Relaxed structures: Cmcm NbB(010) on C2/c BiVO4(010)

5 cells of NbB(010) on 2 of BiVO4(010), with [102] along [100]; the film is strained by +2.1% and −1.7% in the plane and +0.1% along its normal. The learned potential PET-MAD placed the film on the substrate, for up to three pairs of terminations. DFT then relaxed up to 6 Å on each side of the interface, with the rest of the substrate held and the rest of the film rigid, and the same atoms of each slab alone.

The interface (30 B, 16 Bi, 30 Nb, 64 O and 16 V atoms), relaxed in r2SCAN+rVV10:
156
Lattice="-5.1087 5.1177 0 -5.112 -5.1177 0 0 0 50.4" pbc="T T F"
O -4.989 -1.79 7.607
O -7.814 1.825 7.578
O -2.704 1.825 7.578
O -4.987 3.327 7.607
V -3.837 -2.558 8.533
V -3.836 2.559 8.533
Bi -6.379 -0.02 8.564
Bi -1.269 -0.02 8.564
O -4.661 -3.889 9.419
O -8.112 -1.245 9.43
O -3.001 -1.245 9.43
O -4.659 1.229 9.419
O -5.63 -1.258 10.376
O -7.146 1.259 10.375
O -2.035 1.259 10.375
O -5.629 3.86 10.376
V -6.392 -2.56 11.275
Bi -8.941 0.001 11.279
Bi -3.83 0.001 11.279
V -6.391 2.558 11.275
O -5.154 -3.247 12.215
O -7.625 -1.872 12.22
O -2.515 -1.872 12.22
O -5.153 1.871 12.215
O -5.111 -0.724 13.307
O -7.665 0.723 13.307
O -2.555 0.723 13.307
O -5.109 4.394 13.307
Bi -3.834 -2.559 14.228
V -6.388 0 14.223
V -1.278 0 14.223
Bi -3.832 2.559 14.228
O -5.676 -3.847 15.145
O -7.101 -1.271 15.145
O -1.991 -1.271 15.145
O -5.675 1.271 15.145
O -4.546 -1.271 16.213
O -8.23 1.271 16.213
O -3.12 1.271 16.213
O -4.544 3.847 16.213
Bi -6.389 -2.559 17.13
V -8.943 0 17.135
V -3.833 0 17.135
Bi -6.387 2.559 17.13
O -5.112 -4.394 18.051
O -7.666 -0.724 18.051
O -2.556 -0.723 18.051
O -5.11 0.723 18.051
O -5.111 -1.835 19.089
O -7.665 1.835 19.089
O -2.555 1.835 19.089
O -5.109 3.282 19.089
V -3.834 -2.559 20.005
Bi -6.388 0 20.01
Bi -1.278 0 20.01
V -3.832 2.559 20.005
O -4.547 -3.829 20.927
O -8.231 -1.288 20.927
O -3.12 -1.288 20.927
O -4.545 1.288 20.927
O -5.676 -1.288 21.995
O -7.1 1.288 21.995
O -1.99 1.288 21.995
O -5.674 3.829 21.995
V -6.389 -2.559 22.917
Bi -8.943 0 22.912
Bi -3.833 0 22.912
V -6.387 2.559 22.917
O -5.112 -3.282 23.833
O -7.666 -1.835 23.833
O -2.555 -1.835 23.833
O -5.11 1.835 23.833
O -5.055 -0.733 24.82
O -7.678 0.758 24.847
O -5.085 4.418 24.909
O -2.498 0.737 24.951
Bi -3.795 -2.548 25.685
V -6.395 -0.067 25.714
V -1.263 -0.103 25.823
Bi -3.671 2.475 25.915
O -1.978 -1.472 26.63
O -7.023 -1.358 26.597
O -5.637 1.09 26.734
O -5.667 -4.035 26.986
O -8.199 1.16 27.648
O -3.156 1.217 27.79
O -4.553 3.918 27.892
O -4.244 -1.276 28.189
V -9.659 0.446 28.242
Bi -6.429 2.277 28.499
V -3.605 0.035 28.921
Bi -7.391 -1.776 29.827
O -4.94 -4.374 29.935
O -2.171 -0.498 29.899
O -4.898 0.774 29.99
O -7.78 1.921 30.187
Nb -2.405 -1.796 31.547
Nb -8.532 0.427 31.488
Nb -1.248 1.12 31.466
Nb -5.367 -0.641 31.647
Nb -4.396 2.211 31.631
B -7.452 -1.774 32.405
B -5.383 4.287 32.44
B -4.432 -2.744 32.473
B -3.327 0.272 32.488
B -6.45 1.285 32.519
B -5.939 -2.304 33.355
B -1.815 -0.247 33.395
B -7.973 1.795 33.409
B -3.864 3.858 33.358
B -4.889 0.781 33.461
Nb -4.901 -4.345 34.139
Nb -3.873 -1.275 34.177
Nb -6.936 -0.263 34.158
Nb -2.852 1.817 34.154
Nb -5.924 2.827 34.172
Nb -5.919 -2.289 36.006
Nb -1.823 -0.239 36.006
Nb -4.895 0.779 36.011
Nb -7.97 1.795 36.008
Nb -3.875 3.843 36.007
B -4.898 -4.341 36.746
B -3.875 -1.27 36.746
B -6.941 -0.247 36.746
B -2.852 1.801 36.746
B -5.918 2.824 36.746
B -2.342 -1.782 37.782
B -5.408 -0.758 37.782
B -8.474 0.266 37.782
B -1.319 1.289 37.782
B -4.385 2.313 37.782
Nb -4.387 -2.805 38.528
Nb -7.453 -1.781 38.528
Nb -3.364 0.266 38.528
Nb -6.43 1.29 38.528
Nb -5.407 4.36 38.528
Nb -2.342 -1.783 40.343
Nb -5.407 -0.76 40.343
Nb -8.473 0.264 40.343
Nb -1.319 1.287 40.343
Nb -4.384 2.311 40.343
B -4.387 -2.806 41.093
B -7.453 -1.783 41.093
B -3.364 0.264 41.093
B -6.43 1.288 41.093
B -5.407 4.358 41.093
B -5.922 -2.296 42.1
B -1.833 -0.249 42.1
B -4.899 0.774 42.1
B -7.965 1.798 42.1
B -3.876 3.845 42.1
Nb -4.9 -4.341 42.825
Nb -3.877 -1.271 42.825
Nb -6.943 -0.247 42.825
Nb -2.854 1.8 42.825
Nb -5.92 2.823 42.825

The strained slab of Cmcm NbB(010) alone (30 B and 30 Nb atoms), relaxed in r2SCAN+rVV10:
60
Lattice="-5.1087 5.1177 0 -5.112 -5.1177 0 0 0 25.6" pbc="T T F"
Nb -2.337 -1.776 7.188
Nb -5.403 -0.752 7.188
Nb -8.469 0.271 7.188
Nb -1.314 1.295 7.188
Nb -4.38 2.318 7.188
B -4.381 -2.799 7.956
B -7.447 -1.776 7.956
B -3.358 0.271 7.956
B -6.424 1.295 7.956
B -5.401 4.366 7.956
B -5.914 -2.288 8.905
B -1.825 -0.24 8.905
B -4.891 0.783 8.905
B -7.957 1.807 8.905
B -3.868 3.854 8.905
Nb -4.893 -4.335 9.683
Nb -3.87 -1.264 9.683
Nb -6.936 -0.24 9.683
Nb -2.847 1.807 9.683
Nb -5.913 2.83 9.683
Nb -5.914 -2.287 11.55
Nb -1.825 -0.24 11.55
Nb -4.891 0.783 11.55
Nb -7.957 1.807 11.55
Nb -3.868 3.854 11.55
B -4.893 -4.335 12.283
B -3.87 -1.264 12.283
B -6.936 -0.241 12.283
B -2.846 1.807 12.283
B -5.912 2.83 12.283
B -2.337 -1.776 13.319
B -5.403 -0.752 13.319
B -8.469 0.272 13.319
B -1.314 1.295 13.319
B -4.38 2.319 13.319
Nb -4.381 -2.799 14.065
Nb -7.447 -1.775 14.065
Nb -3.358 0.272 14.065
Nb -6.424 1.296 14.065
Nb -5.401 4.366 14.065
Nb -2.336 -1.777 15.88
Nb -5.402 -0.754 15.88
Nb -8.468 0.27 15.88
Nb -1.313 1.293 15.88
Nb -4.379 2.317 15.88
B -4.382 -2.8 16.63
B -7.448 -1.777 16.63
B -3.359 0.27 16.63
B -6.425 1.294 16.63
B -5.401 4.364 16.63
B -5.917 -2.29 17.637
B -1.828 -0.243 17.637
B -4.894 0.78 17.637
B -7.96 1.804 17.637
B -3.871 3.851 17.637
Nb -4.895 -4.335 18.362
Nb -3.872 -1.265 18.362
Nb -6.938 -0.241 18.362
Nb -2.849 1.806 18.362
Nb -5.914 2.829 18.362

The interface (30 B, 16 Bi, 30 Nb, 64 O and 16 V atoms), relaxed in r2SCAN+rVV10:
156
Lattice="-5.1087 5.1177 0 -5.112 -5.1177 0 0 0 50.4" pbc="T T F"
O -4.595 -1.139 7.571
O -8.204 1.145 7.566
O -3.094 1.145 7.566
O -4.593 3.979 7.571
Bi -6.381 -2.555 8.542
V -8.945 0.001 8.508
V -3.835 0.001 8.508
Bi -6.38 2.562 8.542
O -5.147 -4.286 9.414
O -7.616 -0.827 9.394
O -2.506 -0.827 9.394
O -5.145 0.831 9.414
O -5.132 -1.796 10.346
O -5.131 3.321 10.346
O -7.636 1.801 10.353
O -2.525 1.801 10.353
V -3.833 -2.56 11.249
V -3.831 2.557 11.249
Bi -6.386 -0.001 11.251
Bi -1.275 -0.001 11.251
O -4.519 -3.791 12.195
O -8.263 -1.323 12.189
O -3.153 -1.323 12.189
O -4.517 1.327 12.195
O -5.676 -1.288 13.297
O -7.1 1.288 13.297
O -1.99 1.288 13.297
O -5.674 3.829 13.297
V -6.389 -2.559 14.219
Bi -8.943 0 14.214
Bi -3.833 0 14.214
V -6.387 2.559 14.219
O -5.112 -3.282 15.135
O -7.666 -1.835 15.135
O -2.555 -1.835 15.135
O -5.11 1.835 15.135
O -5.111 -0.724 16.173
O -7.665 0.723 16.173
O -2.555 0.723 16.173
O -5.109 4.394 16.173
Bi -3.834 -2.559 17.094
V -6.388 0 17.089
V -1.278 0 17.089
Bi -3.832 2.559 17.094
O -5.676 -3.847 18.011
O -7.101 -1.271 18.011
O -1.991 -1.271 18.011
O -5.675 1.271 18.011
O -4.546 -1.271 19.079
O -8.23 1.271 19.079
O -3.12 1.271 19.079
O -4.544 3.847 19.079
Bi -6.389 -2.559 19.996
V -8.943 0 20.001
V -3.833 0 20.001
Bi -6.387 2.559 19.996
O -5.112 -4.394 20.917
O -7.666 -0.724 20.917
O -2.556 -0.723 20.917
O -5.11 0.723 20.917
O -5.111 -1.835 21.955
O -7.665 1.835 21.955
O -2.555 1.835 21.955
O -5.109 3.282 21.955
V -3.834 -2.559 22.871
Bi -6.388 0 22.876
Bi -1.278 0 22.876
V -3.832 2.559 22.871
O -4.547 -3.829 23.793
O -8.231 -1.288 23.793
O -3.12 -1.288 23.793
O -4.545 1.288 23.793
O -1.948 1.342 24.71
O -5.614 -1.188 24.786
O -7.164 1.39 25.029
O -5.674 3.749 25.051
V -6.333 -2.535 25.643
Bi -3.802 0.04 25.703
Bi -8.983 -0.189 25.93
V -6.416 2.52 26.009
O -5.066 -3.329 26.559
O -7.583 -1.924 26.576
O -5.227 1.613 26.923
O -2.478 -1.847 27.085
O -4.927 -0.792 27.443
O -2.372 0.747 27.76
O -5.15 4.326 27.774
O -7.543 0.516 27.951
V -5.934 0.441 28.386
Bi -4.263 -2.529 28.516
V -1.485 -0.343 28.583
O -5.658 -0.994 29.672
O -5.775 1.575 29.706
Bi -3.307 3.2 29.748
O -2.647 -1.229 29.752
O -0.72 0.626 29.98
Nb -9.487 0.168 31.531
Nb -2.136 1.091 31.527
Nb -3.192 -1.884 31.567
Nb -6.293 -0.87 31.563
Nb -5.306 2.117 31.562
B -5.287 -2.896 32.416
B -4.224 0.148 32.409
B -7.385 1.13 32.398
B -3.241 3.187 32.408
B -1.179 -0.951 32.461
B -6.825 -2.434 33.346
B -3.763 -3.462 33.367
B -2.73 -0.396 33.364
B -5.8 0.634 33.377
B -4.76 3.711 33.355
Nb -4.781 -1.407 34.133
Nb -7.847 -0.391 34.14
Nb -0.689 0.644 34.131
Nb -3.754 1.661 34.146
Nb -6.82 2.668 34.142
Nb -3.76 -3.462 35.985
Nb -6.82 -2.43 35.985
Nb -2.726 -0.383 35.986
Nb -5.797 0.635 35.986
Nb -4.776 3.704 35.986
B -4.776 -1.411 36.725
B -7.842 -0.388 36.725
B -0.687 0.636 36.725
B -3.753 1.659 36.725
B -6.819 2.683 36.725
B -3.243 -1.923 37.761
B -6.309 -0.899 37.761
B -9.375 0.124 37.761
B -2.22 1.148 37.761
B -5.286 2.171 37.761
Nb -5.288 -2.946 38.508
Nb -1.199 -0.899 38.508
Nb -4.265 0.125 38.508
Nb -7.331 1.148 38.508
Nb -3.241 3.195 38.508
Nb -3.242 -1.924 40.322
Nb -6.308 -0.901 40.322
Nb -9.374 0.123 40.322
Nb -2.219 1.146 40.322
Nb -5.285 2.17 40.322
B -5.288 -2.948 41.072
B -1.199 -0.901 41.072
B -4.265 0.123 41.072
B -7.331 1.146 41.072
B -3.242 3.193 41.072
B -3.757 -3.461 42.079
B -6.823 -2.438 42.079
B -2.734 -0.391 42.079
B -5.8 0.633 42.079
B -4.777 3.703 42.079
Nb -4.778 -1.412 42.804
Nb -7.844 -0.389 42.804
Nb -0.689 0.635 42.804
Nb -3.755 1.658 42.804
Nb -6.821 2.682 42.804
